Relaxed structures: F-43m AlSb(110) on I4/m Ba2CaWO6(112)

2 cells of AlSb(110) on 1 of Ba2CaWO6(112), with [001] along [11-1]; the film is strained by −3.9% and −3.9% in the plane and +2.8% along its normal. The learned potential PET-MAD placed the film on the substrate, for up to three pairs of terminations. DFT then relaxed up to 6 Å on each side of the interface, with the rest of the substrate held and the rest of the film rigid, and the same atoms of each slab alone.

The strained slab of F-43m AlSb(110) alone (22 Al and 22 Sb atoms), relaxed in r2SCAN+rVV10:
44
Lattice="5.9258 0 0 0 8.3789 0 0 0 38.4" pbc="T T F"
Sb 0.553 2.1 7.676
Sb 0.553 6.289 7.676
Al 5.188 0.005 8.53
Al 5.188 4.195 8.53
Al 1.681 2.1 10.112
Al 1.681 6.289 10.111
Sb 3.256 0.005 10.295
Sb 3.256 4.194 10.294
Sb 0.339 2.097 12.438
Sb 0.339 6.287 12.438
Al 4.7 0.002 12.514
Al 4.7 4.192 12.514
Al 1.715 2.093 14.719
Sb 3.265 4.187 14.718
Al 1.715 6.282 14.719
Sb 3.265 8.377 14.718
Sb 0.302 2.092 16.959
Al 4.678 4.188 16.96
Sb 0.302 6.282 16.959
Al 4.678 8.377 16.96
Al 1.715 2.093 19.201
Sb 3.265 4.187 19.2
Al 1.715 6.282 19.201
Sb 3.265 8.377 19.2
Sb 0.302 2.092 21.441
Al 4.678 4.188 21.442
Sb 0.302 6.282 21.441
Al 4.678 8.377 21.442
Al 1.715 2.093 23.682
Sb 3.265 4.187 23.682
Al 1.715 6.282 23.682
Sb 3.265 8.377 23.682
Al 4.702 0.005 25.882
Al 4.702 4.194 25.882
Sb 0.333 2.1 25.952
Sb 0.333 6.289 25.952
Sb 3.255 0.012 28.089
Sb 3.255 4.201 28.089
Al 1.68 2.107 28.28
Al 1.68 6.296 28.28
Al 5.2 0.008 29.835
Al 5.2 4.197 29.835
Sb 0.545 2.102 30.701
Sb 0.545 6.292 30.701

The interface (22 Al, 14 Ba, 7 Ca, 42 O, 22 Sb and 7 W atoms), relaxed in r2SCAN+rVV10:
114
Lattice="5.9258 0 0 0 8.3789 0 0 0 60.48" pbc="T T F"
O 1.465 4.168 7.842
O 4.47 4.214 7.842
W 0.003 4.184 8.904
O 5.894 2.238 9.095
O 0.042 6.133 9.11
Ba 2.973 2.39 9.19
Ba 2.961 5.981 9.189
Ca 0.005 8.377 9.174
O 1.362 4.155 10.479
O 4.578 4.201 10.477
O 1.643 0.049 10.582
O 4.29 8.356 10.582
O 3.009 1.911 12.032
Ba 0.008 2.188 11.962
Ba 0.006 6.189 11.964
O 2.92 6.461 11.979
W 2.968 8.374 12.013
Ca 2.969 4.187 12.053
O 1.609 0 13.359
O 4.326 8.325 13.359
O 1.363 4.189 13.605
O 4.572 4.244 13.605
O 5.892 2.269 14.925
Ca 0.004 0 14.963
Ba 2.967 2.095 14.963
W 0.004 4.189 14.963
O 0.042 6.11 15.002
Ba 2.967 6.284 14.963
O 1.362 4.135 16.322
O 4.571 4.189 16.322
O 4.325 0 16.568
O 1.608 0.054 16.568
W 2.966 0 17.926
Ba 0.003 2.095 17.926
Ca 2.966 4.189 17.926
Ba 0.003 6.284 17.926
O 2.928 6.458 17.888
O 3.004 1.921 17.965
O 1.607 0 19.285
O 4.324 8.325 19.285
O 1.361 4.189 19.531
O 4.57 4.244 19.531
Ca 0.002 0 20.889
Ba 2.965 2.095 20.889
O 5.89 2.269 20.851
W 0.002 4.189 20.889
O 0.04 6.11 20.927
Ba 2.965 6.284 20.889
O 1.36 4.135 22.247
O 4.569 4.189 22.248
O 4.323 0 22.494
O 1.606 0.054 22.494
Ba 0.005 2.081 23.81
Ca 2.981 4.192 23.793
Ba 0.009 6.317 23.811
O 2.935 6.473 23.818
W 2.952 0.006 23.875
O 3.007 1.913 23.879
O 4.835 4.219 25.09
O 1.598 0.007 25.27
O 4.278 8.34 25.296
O 1.625 4.184 25.535
O 0.076 2.271 26.561
O 0.11 6.113 26.585
W 5.887 4.194 26.652
Ba 2.865 2.253 26.771
Ba 2.869 6.127 26.763
Ca 5.845 0.001 26.858
O 4.396 4.193 27.685
O 1.259 4.177 28.186
Sb 4.995 1.995 29.796
Al 0.582 4.183 29.817
Sb 4.996 6.373 29.796
Al 0.383 8.373 30.709
Sb 2.169 4.184 32.039
Al 3.809 2.133 32.176
Al 3.81 6.235 32.175
Sb 2.32 8.373 32.405
Sb 5.2 2.134 34.445
Al 0.9 4.184 34.401
Sb 5.199 6.234 34.445
Al 0.769 8.373 34.532
Al 3.8 2.089 36.699
Sb 2.25 4.183 36.699
Al 3.8 6.279 36.699
Sb 2.25 8.373 36.699
Sb 5.213 2.089 38.94
Al 0.837 4.184 38.94
Sb 5.213 6.278 38.94
Al 0.837 8.374 38.94
Al 3.8 2.089 41.181
Sb 2.25 4.183 41.181
Al 3.8 6.279 41.181
Sb 2.25 8.373 41.181
Sb 5.213 2.089 43.422
Al 0.837 4.184 43.422
Sb 5.213 6.278 43.422
Al 0.837 8.374 43.422
Al 3.8 2.089 45.663
Sb 2.25 4.183 45.663
Al 3.8 6.279 45.663
Sb 2.25 8.373 45.663
Al 0.813 0.001 47.863
Sb 5.182 2.096 47.933
Al 0.813 4.191 47.863
Sb 5.182 6.285 47.933
Sb 2.259 0.008 50.07
Sb 2.259 4.197 50.07
Al 3.834 2.103 50.261
Al 3.834 6.293 50.261
Al 0.315 0.004 51.816
Al 0.315 4.194 51.816
Sb 4.97 2.099 52.681
Sb 4.97 6.288 52.681
